Relaxed crystal structures

Y5Zr3Ni16As12 (P-62m), relaxed in r2SCAN:
{"group": "P-62m", "cell": {"a": 12.681, "c": 3.913}, "sites": [["Y", "2c", "1/3", "2/3", 0], ["Y", "3g", 0.1858, 0, 0.5], ["Zr", "3f", 0.5671, 0, 0], ["Ni", "1a", 0, 0, 0], ["Ni", "3g", 0.7246, 0, 0.5], ["Ni", "6j", 0.1846, 0.808, 0], ["Ni", "6k", 0.1203, 0.4855, 0.5], ["As", "3f", 0.3582, 0, 0], ["As", "3f", 0.8219, 0, 0], ["As", "6k", 0.1735, 0.6962, 0.5]]}

Y2Co11Ni6 (R-3m), relaxed in r2SCAN:
{"group": "R-3m", "cell": {"a": 8.302, "c": 11.906}, "sites": [["Y", "6c", 0, 0, 0.3469], ["Co", "6c", 0, 0, 0.0996], ["Co", "9d", 0.5, 0, 0.5], ["Co", "18f", 0.2826, 0, 0], ["Ni", "18h", 0.502, 0.498, 0.147]]}

Y4CoNi3Sb4 (P-43m), relaxed in PBEsol:
{"group": "P-43m", "cell": {"a": 6.271}, "sites": [["Co", "1a", 0, 0, 0], ["Ni", "3c", 0, 0.5, 0.5], ["Y", "4e", 0.2508, 0.2508, 0.2508], ["Sb", "4e", 0.7531, 0.7531, 0.7531]]}

YFeNi4 (Cmmm), relaxed in PBEsol:
{"group": "Cmmm", "cell": {"a": 4.931, "b": 8.222, "c": 3.928}, "sites": [["Y", "2a", 0, 0, 0], ["Ni", "4i", 0, 0.3369, 0], ["Fe", "2c", 0.5, 0, 0.5], ["Ni", "4f", 0.25, 0.25, 0.5]]}

YCoNi4 (Pmc21), relaxed in r2SCAN:
{"group": "Pmc2_1", "cell": {"a": 3.91, "b": 4.868, "c": 8.447}, "sites": [["Y", "2a", 0, 0.2369, 0.25], ["Co", "2a", 0, 0.7397, 0.082], ["Ni", "2a", 0, 0.7413, 0.4174], ["Ni", "2b", 0.5, 0.0004, 0], ["Ni", "2b", 0.5, 0.5001, 0.0003], ["Ni", "2b", 0.5, 0.7485, 0.2499]]}

LaYCo6Ni4 (P6/mmm), relaxed in r2SCAN:
{"group": "P6/mmm", "cell": {"a": 4.912, "c": 8.05}, "sites": [["Y", "1a", 0, 0, 0], ["La", "1b", 0, 0, 0.5], ["Ni", "2c", "1/3", "2/3", 0], ["Ni", "2d", "1/3", "2/3", 0.5], ["Co", "6i", 0.5, 0, 0.2465]]}

YCoNi2 (R-3m), relaxed in PBEsol:
{"group": "R-3m", "cell": {"a": 4.88, "c": 24.125}, "sites": [["Y", "3a", 0, 0, 0], ["Y", "6c", 0, 0, 0.1394], ["Co", "3b", 0, 0, 0.5], ["Co", "6c", 0, 0, 0.3328], ["Ni", "18h", 0.4991, 0.5009, 0.0813]]}

Y2Co9Ni8 (R-3m), relaxed in r2SCAN:
{"group": "R-3m", "cell": {"a": 8.302, "c": 11.859}, "sites": [["Y", "6c", 0, 0, 0.3461], ["Ni", "6c", 0, 0, 0.1026], ["Co", "9d", 0.5, 0, 0.5], ["Co", "18f", 0.2813, 0, 0], ["Ni", "18h", 0.5022, 0.4978, 0.1478]]}

Y2Co9Ni6Cu2 (R-3m), relaxed in r2SCAN:
{"group": "R-3m", "cell": {"a": 8.334, "c": 11.872}, "sites": [["Y", "6c", 0, 0, 0.3476], ["Cu", "6c", 0, 0, 0.1015], ["Co", "9d", 0.5, 0, 0.5], ["Co", "18f", 0.2832, 0, 0], ["Ni", "18h", 0.5019, 0.4981, 0.1473]]}

Y2Co12Ni5 (R3m), relaxed in PBEsol:
{"group": "R3m", "cell": {"a": 8.226, "c": 11.775}, "sites": [["Y", "3a", 0, 0, 0.341], ["Y", "3a", 0, 0, 0.6539], ["Ni", "3a", 0, 0, 0.0981], ["Ni", "3a", 0, 0, 0.8936], ["Co", "9b", 0.5004, 0.4996, 0.4944], ["Co", "18c", 0.2843, -0.0006, -0.0054], ["Ni", "9b", 0.4995, 0.5005, 0.1452], ["Co", "9b", 0.4962, 0.5038, 0.8463]]}

Y2Co12Ni5 (Cm), relaxed in PBEsol:
{"group": "Cm", "cell": {"a": 14.237, "b": 8.202, "c": 6.169, "beta": 140.3}, "sites": [["Y", "2a", 0.346, 0, 0.038], ["Y", "2a", 0.6584, 0, 0.9663], ["Co", "2a", 0.0997, 0, 0.2922], ["Co", "2a", 0.9044, 0, 0.7096], ["Co", "2a", 0.0024, 0, 0.5012], ["Co", "4b", 0.7509, 0.2496, 0.499], ["Co", "4b", 0.0008, 0.2898, -0.0022], ["Co", "4b", 0.143, 0.1422, 0.0003], ["Co", "4b", 0.8613, 0.1425, 0.0024], ["Co", "2a", 0.3475, 0, 0.5526], ["Ni", "2a", 0.6535, 0, 0.452], ["Ni", "4b", 0.8999, 0.2475, 0.449], ["Ni", "4b", 0.1036, 0.2469, 0.5531]]}

Y2Co12Ni5 (C2/m), relaxed in r2SCAN:
{"group": "C2/m", "cell": {"a": 14.467, "b": 8.232, "c": 6.316, "beta": 140.82}, "sites": [["Y", "4i", 0.339, 0, 0.0311], ["Co", "4i", 0.098, 0, 0.2948], ["Ni", "2c", 0, 0, 0.5], ["Co", "4f", 0.25, 0.25, 0.5], ["Co", "4g", 0, 0.2991, 0], ["Co", "8j", 0.1377, 0.1432, -0.0043], ["Co", "4i", 0.3414, 0, 0.5374], ["Ni", "8j", 0.1009, 0.2495, 0.5513]]}

Y2Co9Ni6Cu2 (P63/mmc), relaxed in r2SCAN:
{"group": "P6_3/mmc", "cell": {"a": 8.339, "c": 7.903}, "sites": [["Y", "2b", 0, 0, 0.25], ["Y", "2d", "1/3", "2/3", 0.75], ["Cu", "4f", "1/3", "2/3", 0.101], ["Co", "6g", 0.5, 0, 0], ["Co", "12j", 0.3274, 0.9469, 0.25], ["Ni", "12k", 0.1667, 0.3334, 0.9712]]}

Y2Co9Ni6Cu2 (C2/m), relaxed in r2SCAN:
{"group": "C2/m", "cell": {"a": 14.404, "b": 8.342, "c": 6.217, "beta": 140.22}, "sites": [["Y", "4i", 0.3435, 0, 0.0282], ["Ni", "4i", 0.1008, 0, 0.3047], ["Co", "2c", 0, 0, 0.5], ["Co", "4f", 0.25, 0.25, 0.5], ["Co", "4g", 0, 0.2712, 0], ["Co", "8j", 0.1435, 0.1416, -0.0006], ["Cu", "4i", 0.3532, 0, 0.559], ["Ni", "8j", 0.1025, 0.2449, 0.5541]]}
